Relaxed structures from a DFT study of an O vacancy near the interface of amorphous Al2O3 on amorphous InGaZn4O7

They can include metastable forms and reference structures, such as a clean host or a free molecule. Learned potentials proposed many of the starting structures, and made any amorphous part.

A periodic cell (Al52Ga11In11O154Zn44, charge +2), relaxed in HSE06:
272
Lattice="11 0 0 0 11 0 0 0 25.5228" pbc="T T T"
O 2.172 0.396 0.018
Al 3.613 1.419 0.044
Zn 3.566 4.445 0.033
O 5.519 3.964 0.142
O 8.554 7.838 0.141
Zn 0.554 1.423 0.173
Al 10.675 4.663 0.308
Zn 2.237 7.02 0.327
Zn 5.078 8.696 0.32
Zn 10.511 7.998 0.397
Ga 6.619 0.558 0.463
O 6.962 9.784 0.535
In 7.547 5.875 0.658
O 3.191 8.901 0.73
Zn 8.615 2.326 1.39
O 2.994 5.672 1.413
O 5.993 7.26 1.368
O 3.974 1.921 1.694
O 10.431 1.601 1.81
O 7.779 4.001 2.048
O 6.865 1.387 2.08
O 10.875 4.535 2.09
O 0.873 7.659 2.078
In 7.737 8.499 2.077
In 5.743 3.238 2.251
Zn 4.472 6.565 2.358
O 8.606 6.614 2.519
Zn 1.37 5.751 2.562
Zn 2.39 8.933 2.58
Zn 10.695 10.941 2.769
O 9.538 9.381 2.938
Ga 3.069 1.002 3.037
O 1.684 10.719 3.035
Zn 0.345 2.848 3.131
O 4.895 4.917 3.29
Zn 10.518 7.737 3.531
In 8.951 4.861 3.611
O 3.803 7.947 3.611
O 6.961 9.595 3.63
O 4.402 0.047 3.845
Zn 6.316 0.662 3.836
O 2.184 2.472 3.8
O 5.556 2.568 4.352
O 1.977 5.478 4.438
Zn 5.301 8.95 4.445
In 3.474 3.885 4.599
Ga 8.649 10.001 4.593
O 10.231 3.441 4.663
O 10.289 0.164 4.776
Zn 5.783 5.735 4.828
O 0.957 8.41 4.872
O 9.981 6.348 4.997
Zn 2.638 7.322 5.075
Zn 1.087 10.361 5.056
O 7.603 5.031 5.273
O 7.669 0.41 5.357
O 6.37 7.383 5.569
Zn 4.253 0.469 5.73
In 0.406 4.843 5.724
O 8.944 8.647 5.816
Zn 9.404 1.502 5.939
Ga 8.152 6.867 5.898
O 4.655 4.653 6.077
O 2.398 0.184 6.233
In 6.456 3.233 6.17
O 5.053 9.725 6.217
In 10.784 7.955 6.585
O 1.792 3.555 6.702
Zn 1.469 1.65 6.948
O 3.266 7.672 6.867
Zn 6.621 10.775 6.897
O 5.377 1.444 7.033
O 8.201 2.461 7.128
Zn 5.321 8.087 7.226
O 0.567 6.142 7.421
Zn 2.798 9.547 7.461
O 10.702 1.405 7.616
O 8.732 6.867 7.731
O 0.815 9.315 7.673
Zn 4.687 5.113 7.968
O 6.254 4.019 8.198
Zn 2.314 6.777 8.265
Zn 9.707 2.832 8.524
Ga 1.975 3.777 8.546
O 6.78 9.651 8.458
Zn 4.228 1.122 8.569
O 5.613 6.741 8.571
Zn 0.084 10.776 8.658
Zn 6.979 2.318 8.763
Zn 7.322 5.605 8.81
Zn 10.267 5.689 8.944
O 2.597 2.095 8.994
O 3.855 10.246 8.984
O 3.133 5.052 9.149
In 8.325 8.479 9.095
O 0.402 3.949 9.446
O 8.798 4.445 9.354
O 9.537 10.054 9.714
O 5.68 1.355 9.931
O 2.488 7.613 9.95
O 8.578 1.995 10.037
Zn 5.727 10.177 10.106
O 10.529 7.03 10.311
O 1.177 10.89 10.309
O 7.575 7.078 10.425
Zn 5.563 7.248 10.441
In 2.883 9.538 10.738
Ga 8.592 0.331 10.763
In 2.129 1.617 11.002
Ga 8.441 3.629 11.078
Ga 1.16 7.166 11.095
Zn 3.512 5.057 11.182
O 4.809 8.8 11.345
Ga 5.424 2.384 11.392
O 6.624 3.797 11.415
Zn 0.419 4.312 11.392
Zn 10.804 9.871 11.403
O 7.205 10.374 11.381
O 3.761 3.135 11.747
Zn 9.025 6.881 11.706
O 3.405 0.265 11.941
O 9.623 4.86 11.865
O 4.981 6.055 11.973
O 1.738 5.656 12.1
O 1.242 8.728 12.069
O 9.72 0.276 12.24
O 0.763 2.58 12.238
O 9.497 8.512 12.72
O 8.486 2.527 12.798
Zn 6.48 5.191 12.828
Zn 8.06 9.724 12.979
O 5.607 1.511 13.139
Ga 10.198 1.874 13.143
Zn 4.771 7.721 13.054
Al 4.194 0.352 13.464
O 8.014 6.114 13.643
Zn 0.142 8.434 13.705
Zn 9.704 5.182 13.799
Zn 4.293 3.267 13.871
O 3.001 7.404 13.891
Ga 7.125 2.342 13.988
Al 2.038 5.936 14.009
Zn 1.588 2.524 14.257
O 2.694 4.273 14.299
O 0.275 6.532 14.339
O 4.282 9.775 14.315
O 0.259 1.063 14.373
O 10.412 3.56 14.446
O 6.156 3.881 14.403
O 3.31 1.328 14.642
O 6.118 7.833 14.589
O 7.129 10.35 14.567
O 1.271 9.518 14.926
Al 2.881 8.782 14.956
Al 7.479 6.849 15.148
Al 5.78 9.452 15.327
O 7.907 1.748 15.567
Al 0.262 10.838 15.564
O 9.593 10.118 15.825
Al 8.062 0.003 15.868
O 2.018 5.956 16.031
O 4.433 3.087 16.116
Al 10.696 3.687 16.138
Al 2.994 4.337 16.225
O 4.509 5.536 16.163
Al 0.402 6.58 16.16
Al 4.051 1.394 16.294
O 1.412 3.167 16.269
Al 5.819 4.332 16.272
O 7.291 5.448 16.298
O 8.82 7.441 16.265
O 5.219 0.081 16.46
O 3.256 8.357 16.608
O 10.275 5.338 16.672
O 6.538 9.021 16.906
Al 9.67 8.802 17.019
O 0.453 0.536 17.091
O 0.318 8.112 17.082
Al 8.055 2.222 17.347
O 9.737 2.808 17.296
Al 8.654 5.818 17.438
Al 3.545 6.437 17.441
Al 1.324 1.91 17.571
O 7.748 0.358 17.662
O 3.016 1.445 17.705
O 6.647 3.246 17.713
Al 1.976 8.69 17.848
O 3.063 4.685 17.993
Al 5.95 10.505 18.002
Al 6.352 7.793 18.19
O 5.041 6.673 18.508
O 7.746 6.85 18.62
O 2.418 7.196 18.63
O 9.37 9.508 18.632
O 2.172 10.14 18.741
O 0.907 2.982 18.891
O 9.079 4.766 18.962
Al 10.09 3.267 19.132
O 5.761 9.128 19.167
Al 8.94 0.249 19.279
O 5.155 0.546 19.253
O 8.454 2.169 19.256
Al 3.417 1.023 19.383
Al 6.856 3.165 19.541
Al 2.454 4.162 19.541
O 1.085 5.349 20.046
Al 9.971 8.639 20.048
O 10.59 0.412 20.146
O 3.524 2.74 20.081
O 6.618 4.83 20.073
Al 8.201 5.815 20.14
Al 5.208 5.909 20.109
O 0.688 8.505 20.087
Al 1.886 7.045 20.307
Al 1.215 10.239 20.269
O 9.405 7.093 20.456
O 7.714 10.893 20.504
O 3.63 5.396 20.629
Al 4.892 8.728 20.631
O 2.391 0.481 20.73
Al 6.09 0.503 20.879
O 6.044 2.308 20.886
O 10.43 3.16 20.948
O 3.205 8.376 20.976
O 5.8 7.251 21.143
Al 0.492 4.495 21.45
Al 10.749 1.515 21.643
Al 4.404 2.729 21.649
O 9.464 9.3 21.601
O 5.232 10.116 21.603
O 8.365 5.684 21.996
O 2.063 3.907 22.054
O 1.802 6.678 22.105
Al 9.034 7.414 22.182
Al 8.367 10.588 22.192
O 0.859 10.237 22.269
Al 2.345 0.429 22.498
O 9.225 1.21 22.475
Al 3.248 5.36 22.489
O 4.043 1.242 22.58
O 4.716 4.117 22.75
Al 2.933 8.112 22.738
O 6.796 0.489 22.854
O 1.076 1.716 22.894
O 10.708 4.972 22.966
O 7.61 8.02 22.976
O 4.189 6.882 23.108
Al 5.956 7.29 23.055
O 10.438 7.637 23.245
Al 8.898 4.723 23.341
Al 10.599 9.451 23.341
Al 5.018 10.678 23.327
O 7.544 3.475 23.354
O 3.197 9.973 23.437
Al 7.902 1.762 23.511
Al 0.784 6.447 23.639
Al 1.656 3.336 23.753
O 8.911 10.053 23.854
Al 6.015 4.284 23.97
O 5.714 8.965 24.019
O 2.286 5.174 24.098
O 6.529 5.944 24.162
O 1.913 7.954 24.192
Al 7.683 8.959 24.527
O 3.028 2.786 24.724
O 5.032 0.509 25.015
O 0.281 9.651 25.043
Al 2.103 9.667 24.983
O 0.386 3.244 25.06
O 9.049 4.819 25.119
O 7.983 1.537 25.225
O 0.322 6.24 25.398

A periodic cell (Al52Ga11In11O154Zn44, charge +1, net moment 1 μB), relaxed in HSE06:
272
Lattice="11 0 0 0 11 0 0 0 25.5228" pbc="T T T"
O 2.191 0.345 0.007
Al 3.634 1.371 0.041
Zn 3.593 4.41 0.048
Zn 0.572 1.366 0.193
O 5.541 3.915 0.162
O 8.587 7.795 0.158
Al 10.701 4.614 0.327
Zn 2.256 6.987 0.349
Zn 5.109 8.664 0.342
Zn 10.539 7.944 0.429
Ga 6.659 0.522 0.486
O 7.018 9.752 0.546
In 7.593 5.853 0.652
O 3.221 8.862 0.762
Zn 8.636 2.31 1.411
O 3.015 5.638 1.424
O 6.024 7.23 1.397
O 3.984 1.883 1.698
O 10.45 1.573 1.829
O 6.886 1.369 2.101
O 7.796 3.992 2.055
O 10.892 4.502 2.108
O 0.887 7.626 2.095
In 7.76 8.473 2.092
In 5.753 3.214 2.259
Zn 4.489 6.545 2.371
O 8.659 6.6 2.536
Zn 1.385 5.722 2.573
Zn 2.401 8.91 2.603
Zn 10.714 10.914 2.785
O 9.552 9.364 2.946
Ga 3.079 0.98 3.044
O 1.696 10.696 3.05
Zn 0.35 2.819 3.152
O 4.9 4.894 3.301
Zn 10.515 7.709 3.542
In 8.953 4.844 3.633
O 3.814 7.922 3.63
O 6.972 9.582 3.632
O 2.194 2.455 3.802
O 4.41 0.028 3.857
Zn 6.32 0.651 3.855
O 5.564 2.557 4.358
O 1.979 5.469 4.45
Zn 5.316 8.933 4.455
In 3.47 3.87 4.611
Ga 8.653 9.998 4.595
O 10.226 3.418 4.68
O 10.289 0.157 4.785
Zn 5.775 5.724 4.84
O 0.951 8.396 4.881
O 9.983 6.324 5.018
Zn 2.635 7.317 5.094
Zn 1.073 10.347 5.096
O 7.599 5.027 5.286
O 7.677 0.405 5.366
O 6.357 7.371 5.581
Zn 4.252 0.447 5.743
In 0.403 4.838 5.736
O 8.939 8.629 5.795
Zn 9.41 1.516 5.943
Ga 8.137 6.864 5.918
O 4.644 4.646 6.087
O 2.395 0.19 6.244
In 6.448 3.226 6.184
O 5.085 9.726 6.217
In 10.767 7.946 6.595
O 1.794 3.561 6.691
O 3.247 7.705 6.883
Zn 6.636 10.779 6.92
O 5.375 1.442 7.027
Zn 1.485 1.649 7.008
O 8.188 2.454 7.141
Zn 5.318 8.109 7.247
O 0.563 6.149 7.431
Zn 2.753 9.563 7.489
O 10.691 1.435 7.616
O 0.76 9.367 7.641
O 8.725 6.894 7.745
Zn 4.67 5.113 7.98
O 6.24 4.031 8.199
Zn 2.307 6.792 8.282
Zn 9.69 2.846 8.544
Ga 1.955 3.817 8.534
O 6.776 9.633 8.474
Zn 4.224 1.156 8.564
O 5.584 6.747 8.574
Zn 0.025 10.803 8.667
Zn 6.981 2.346 8.786
Zn 7.295 5.627 8.838
O 2.581 2.126 8.953
Zn 10.236 5.718 8.953
O 3.839 10.279 8.974
O 3.109 5.086 9.151
In 8.344 8.493 9.157
O 8.776 4.463 9.339
O 0.375 3.976 9.419
O 9.486 10.124 9.744
O 5.659 1.395 9.928
O 2.406 7.668 9.947
O 8.535 2.029 10.082
Zn 5.7 10.212 10.091
O 10.447 7.108 10.289
O 1.182 10.938 10.272
O 7.532 7.091 10.447
Zn 5.524 7.286 10.435
In 2.843 9.587 10.733
Ga 8.551 0.371 10.862
In 2.137 1.66 10.98
Ga 8.432 3.666 11.089
Ga 1.073 7.238 11.103
Zn 3.443 5.101 11.225
O 4.753 8.838 11.322
Ga 5.433 2.437 11.389
O 6.62 3.858 11.394
Zn 0.393 4.345 11.372
Zn 10.779 9.994 11.417
O 7.122 10.444 11.421
O 3.756 3.175 11.695
O 9.605 4.898 11.84
Zn 8.995 6.929 11.758
O 3.411 0.316 11.937
O 4.924 6.117 11.961
O 1.661 5.71 12.066
O 1.181 8.805 12.061
O 9.795 0.462 12.194
O 0.802 2.64 12.196
O 9.348 8.669 12.645
Zn 6.466 5.295 12.768
O 8.519 2.678 12.935
Zn 4.627 7.769 13.032
Zn 7.678 9.536 13.022
O 5.621 1.619 13.149
Ga 10.251 1.983 13.183
Al 4.193 0.415 13.465
O 8.011 6.167 13.601
Zn 10.975 8.6 13.671
Zn 4.302 3.321 13.823
Zn 9.607 5.095 13.806
O 2.888 7.374 13.95
Al 1.818 5.938 14.013
Ga 7.127 2.446 14.091
O 0.095 6.698 14.146
Zn 1.639 2.606 14.217
O 2.764 4.391 14.236
O 6.318 8.188 14.195
O 6.152 4.044 14.348
O 4.186 9.796 14.299
O 0.333 1.127 14.359
O 10.699 3.69 14.412
O 3.403 1.453 14.632
O 7.067 10.611 14.59
O 1.185 9.559 14.912
Al 7.587 7.181 14.994
Al 2.768 8.786 14.966
Al 5.742 9.614 15.263
Al 0.313 10.957 15.591
O 7.908 1.921 15.709
O 9.083 7.788 15.818
Al 8.05 0.185 15.886
O 1.307 5.604 15.918
O 9.604 10.394 15.901
Al 10.806 6.747 15.955
Al 0.123 4.088 16.099
Al 5.81 4.644 16.092
O 4.313 5.688 16.057
O 1.745 3.089 16.182
O 4.583 3.194 16.197
Al 3.027 4.358 16.177
Al 4.048 1.505 16.332
O 6.94 6.144 16.263
O 9.78 5.365 16.422
O 5.081 0.034 16.463
O 3.09 8.254 16.605
O 6.454 8.916 16.752
Al 9.698 8.985 16.965
O 0.245 8.126 17.097
O 0.687 0.446 17.157
O 7.147 3.907 17.204
O 10.59 2.995 17.333
Al 8.3 5.305 17.468
Al 3.564 6.496 17.506
O 7.497 0.317 17.619
Al 1.257 2.035 17.561
Al 7.724 2.251 17.566
O 3.044 1.454 17.758
O 3.031 4.779 17.934
Al 1.841 8.598 17.884
Al 5.938 10.379 17.939
Al 6.417 7.58 17.953
O 5.05 6.607 18.497
O 7.745 6.626 18.582
O 9.368 9.521 18.63
O 2.424 7.178 18.673
O 8.946 1.921 18.85
O 2.275 10.014 18.821
O 9.123 4.591 19.014
O 1.246 2.887 19.139
Al 10.282 3.208 19.08
O 5.864 8.965 19.08
Al 3.279 0.448 19.163
Al 9.079 0.222 19.31
O 5.081 0.356 19.255
Al 2.527 4.157 19.491
Al 5.789 3.142 19.739
O 0.698 8.453 20.044
Al 9.969 8.555 20.013
O 3.993 3.13 20.072
O 6.467 4.748 20.107
O 1.139 5.295 20.081
Al 8.22 5.642 20.128
Al 5.203 5.969 20.147
O 10.694 0.29 20.26
Al 2.017 6.94 20.358
O 9.337 7.037 20.428
Al 1.23 10.146 20.4
O 7.78 10.945 20.517
Al 4.972 8.707 20.593
O 3.579 5.603 20.664
O 2.457 0.448 20.75
Al 6.1 0.424 20.806
O 10.478 3.079 20.94
O 3.263 8.379 20.996
O 5.928 2.13 21.186
O 5.837 7.252 21.193
Al 0.597 4.352 21.431
O 9.487 9.233 21.586
O 5.281 10.084 21.61
Al 10.761 1.478 21.663
Al 4.252 2.68 21.843
O 8.416 5.579 21.999
O 2.224 3.768 22.051
O 1.832 6.66 22.147
Al 9.036 7.335 22.159
Al 8.408 10.539 22.209
O 0.962 10.082 22.318
Al 2.362 0.348 22.542
O 9.249 1.168 22.51
Al 3.296 5.364 22.53
O 3.957 1.189 22.755
O 4.726 4.12 22.821
Al 2.967 8.099 22.761
O 1.079 1.641 22.914
O 6.86 0.346 22.989
O 10.813 4.828 22.964
O 7.648 7.954 23.002
Al 5.98 7.264 23.089
O 4.215 6.865 23.163
O 10.451 7.533 23.23
Al 8.975 4.616 23.329
O 7.574 3.417 23.393
Al 10.638 9.341 23.358
Al 5.078 10.622 23.361
Al 7.911 1.696 23.539
O 3.258 9.887 23.476
Al 0.815 6.381 23.648
Al 1.664 3.293 23.781
O 8.989 9.974 23.859
Al 6.06 4.251 23.998
O 2.29 5.117 24.093
O 5.761 8.914 24.052
O 6.547 5.914 24.202
O 1.936 7.901 24.22
Al 7.728 8.922 24.533
O 3.027 2.76 24.77
Al 2.135 9.607 25.004
O 5.062 0.45 25.064
O 0.402 3.186 25.092
O 9.091 4.776 25.11
O 0.312 9.579 25.065
O 8.03 1.5 25.261
O 0.348 6.186 25.411

A periodic cell (Al52Ga11In11O154Zn44), relaxed in HSE06:
272
Lattice="11 0 0 0 11 0 0 0 25.5228" pbc="T T T"
O 2.183 0.318 0.025
Al 3.622 1.351 0.04
Zn 3.583 4.376 0.038
Zn 0.566 1.349 0.174
O 5.524 3.875 0.162
O 8.584 7.791 0.168
Al 10.702 4.601 0.319
Zn 2.302 6.929 0.276
Zn 5.105 8.657 0.342
Zn 10.548 7.929 0.415
Ga 6.656 0.519 0.475
In 7.596 5.857 0.644
O 7.014 9.748 0.55
O 3.212 8.829 0.752
Zn 8.633 2.311 1.411
O 3.016 5.62 1.422
O 6.025 7.226 1.41
O 3.97 1.873 1.699
O 10.45 1.571 1.828
O 6.878 1.366 2.097
O 7.789 3.996 2.055
O 10.889 4.496 2.103
O 0.86 7.622 2.103
In 7.757 8.476 2.093
In 5.743 3.208 2.252
Zn 4.48 6.542 2.369
Zn 1.375 5.734 2.553
O 8.664 6.608 2.556
Zn 2.378 8.893 2.576
Zn 10.713 10.915 2.786
Ga 3.07 0.971 3.046
O 9.541 9.376 2.954
Zn 0.348 2.82 3.147
O 1.692 10.684 3.057
O 4.892 4.891 3.301
Zn 10.492 7.705 3.54
In 8.945 4.842 3.634
O 3.803 7.924 3.625
O 6.964 9.587 3.635
O 2.188 2.449 3.808
O 4.405 0.029 3.865
Zn 6.315 0.653 3.852
O 5.565 2.558 4.357
O 1.969 5.473 4.441
Zn 5.302 8.941 4.445
In 3.459 3.873 4.608
Ga 8.647 10.007 4.596
O 10.223 3.421 4.679
O 10.287 0.164 4.79
Zn 5.771 5.719 4.836
O 0.933 8.395 4.888
O 9.967 6.324 5.034
Zn 2.619 7.324 5.085
Zn 1.067 10.345 5.102
O 7.592 5.022 5.288
O 7.675 0.416 5.367
O 6.351 7.367 5.576
In 0.398 4.845 5.734
Zn 4.249 0.447 5.752
O 8.928 8.636 5.796
Zn 9.412 1.524 5.949
Ga 8.132 6.867 5.918
O 4.636 4.646 6.086
O 2.39 0.195 6.245
In 6.446 3.225 6.185
O 5.098 9.73 6.214
In 10.752 7.952 6.602
O 1.789 3.573 6.69
O 3.239 7.72 6.874
Zn 6.64 10.789 6.925
O 5.372 1.449 7.03
Zn 1.492 1.657 7.02
O 8.185 2.457 7.151
Zn 5.308 8.111 7.236
O 0.56 6.157 7.432
Zn 2.737 9.572 7.501
O 10.691 1.453 7.62
O 0.743 9.387 7.633
O 8.724 6.909 7.748
Zn 4.671 5.121 7.979
O 6.243 4.045 8.195
Zn 2.308 6.798 8.275
Ga 1.954 3.834 8.534
O 6.786 9.658 8.487
Zn 4.229 1.174 8.575
Zn 9.691 2.861 8.554
O 5.586 6.759 8.567
Zn 0.024 10.821 8.675
Zn 6.981 2.368 8.803
Zn 7.296 5.639 8.848
O 2.577 2.138 8.94
Zn 10.236 5.729 8.961
O 3.835 10.298 8.966
O 3.11 5.103 9.145
In 8.35 8.509 9.167
O 8.776 4.477 9.348
O 0.376 3.993 9.422
O 9.487 10.145 9.747
O 5.661 1.412 9.942
O 2.392 7.705 9.922
O 8.536 2.051 10.094
Zn 5.71 10.234 10.103
O 10.443 7.12 10.294
O 1.185 10.967 10.271
O 7.535 7.104 10.45
Zn 5.525 7.302 10.428
In 2.844 9.612 10.733
Ga 8.555 0.392 10.87
In 2.145 1.688 10.985
Ga 8.43 3.679 11.11
Ga 1.077 7.262 11.095
Zn 3.453 5.104 11.247
O 4.754 8.859 11.301
Ga 5.436 2.454 11.413
O 6.618 3.881 11.385
Zn 0.394 4.368 11.382
Zn 10.785 10.025 11.431
O 7.128 10.469 11.436
O 3.748 3.18 11.663
Zn 8.995 6.953 11.777
O 3.413 0.335 11.943
O 9.602 4.907 11.855
O 4.931 6.142 11.954
O 1.672 5.735 12.05
O 1.193 8.829 12.051
O 9.805 0.502 12.187
O 0.802 2.664 12.195
O 9.374 8.707 12.629
Zn 6.471 5.318 12.77
O 8.502 2.691 12.986
Zn 4.649 7.806 13.026
Zn 7.713 9.588 13.05
O 5.615 1.651 13.175
Ga 10.25 2.017 13.202
Al 4.19 0.438 13.476
O 8.02 6.204 13.604
Zn 10.993 8.624 13.672
Zn 9.594 5.106 13.83
Zn 4.335 3.325 13.9
O 2.906 7.401 13.935
Al 1.841 5.959 14.005
O 0.113 6.716 14.123
O 6.347 8.252 14.133
Ga 7.128 2.464 14.178
Zn 1.664 2.605 14.217
O 2.777 4.404 14.203
O 0.349 1.137 14.34
O 6.175 4.099 14.342
O 4.203 9.818 14.294
O 10.7 3.704 14.416
O 7.132 10.633 14.63
O 3.411 1.454 14.659
O 1.203 9.581 14.902
Al 7.588 7.249 14.98
Al 2.787 8.806 14.966
Al 5.768 9.658 15.252
Al 0.33 10.982 15.591
O 7.764 1.923 15.829
O 9.105 7.824 15.785
O 1.333 5.627 15.893
Al 10.831 6.775 15.93
O 9.627 10.433 15.925
Al 8.055 0.218 15.989
O 4.299 5.709 16.049
O 4.601 3.226 16.148
Al 0.156 4.113 16.096
Al 5.84 4.721 16.086
O 1.773 3.106 16.16
Al 3.043 4.371 16.169
O 6.867 6.295 16.258
Al 4.104 1.524 16.357
O 9.815 5.402 16.41
O 5.134 0.055 16.462
O 3.101 8.27 16.6
O 6.401 8.889 16.72
Al 9.714 8.999 16.959
O 0.733 0.486 17.137
O 7.218 4.034 17.081
O 0.264 8.137 17.07
O 10.664 3.044 17.348
Al 8.381 5.304 17.492
Al 3.568 6.477 17.524
Al 1.293 2.068 17.564
O 7.556 0.149 17.722
O 3.078 1.466 17.761
Al 7.471 2.351 17.755
O 3.023 4.763 17.933
Al 6.423 7.492 17.863
Al 1.85 8.595 17.864
Al 5.943 10.3 17.942
O 5.062 6.542 18.493
O 7.768 6.604 18.569
O 9.397 9.472 18.632
O 2.425 7.179 18.666
O 8.954 1.905 18.786
O 2.22 10.013 18.806
O 9.139 4.575 19.027
Al 10.263 3.163 19.07
O 5.89 8.876 19.062
Al 8.984 0.195 19.217
Al 3.251 0.426 19.154
O 1.279 2.851 19.175
O 5.026 0.225 19.258
Al 2.554 4.131 19.51
Al 5.844 3.052 19.652
Al 9.961 8.529 20.026
O 4.014 3.104 20.082
O 6.486 4.712 20.133
O 1.141 5.287 20.071
Al 8.196 5.61 20.135
Al 5.218 5.916 20.15
O 0.692 8.425 20.076
O 10.656 0.261 20.245
Al 2.009 6.931 20.351
O 9.32 7.01 20.441
Al 1.185 10.143 20.385
O 7.768 10.912 20.52
Al 4.997 8.669 20.578
O 2.437 0.421 20.744
Al 6.079 0.381 20.747
O 3.581 5.577 20.661
O 10.46 3.059 20.933
O 3.282 8.352 20.986
O 5.938 2.07 21.18
O 5.837 7.209 21.207
Al 0.58 4.336 21.406
Al 10.743 1.45 21.637
O 9.476 9.204 21.604
O 5.311 10.042 21.616
Al 4.32 2.641 21.819
O 8.404 5.559 22.018
O 2.191 3.778 22.053
O 1.831 6.645 22.143
Al 9.023 7.311 22.167
Al 8.399 10.526 22.203
O 0.948 10.072 22.319
Al 2.355 0.333 22.527
O 9.241 1.152 22.512
Al 3.286 5.335 22.518
O 3.956 1.167 22.749
Al 2.971 8.081 22.744
O 4.719 4.087 22.83
O 1.066 1.624 22.902
O 6.865 0.311 23.044
O 10.807 4.812 22.957
O 7.641 7.923 23.023
Al 5.971 7.239 23.092
O 4.205 6.84 23.173
O 10.44 7.512 23.239
Al 8.976 4.591 23.329
Al 10.625 9.324 23.345
O 7.57 3.397 23.408
Al 5.082 10.61 23.351
Al 7.909 1.674 23.544
O 3.255 9.871 23.47
Al 0.804 6.363 23.631
Al 1.647 3.271 23.758
O 8.986 9.958 23.863
Al 6.053 4.227 24.001
O 2.291 5.106 24.102
O 5.754 8.892 24.061
O 6.526 5.893 24.226
O 1.928 7.891 24.202
Al 7.718 8.915 24.53
O 2.996 2.731 24.772
Al 2.128 9.587 24.99
O 5.051 0.431 25.072
O 0.387 3.17 25.081
O 9.09 4.768 25.112
O 0.307 9.564 25.059
O 8.039 1.494 25.27
O 0.356 6.172 25.408
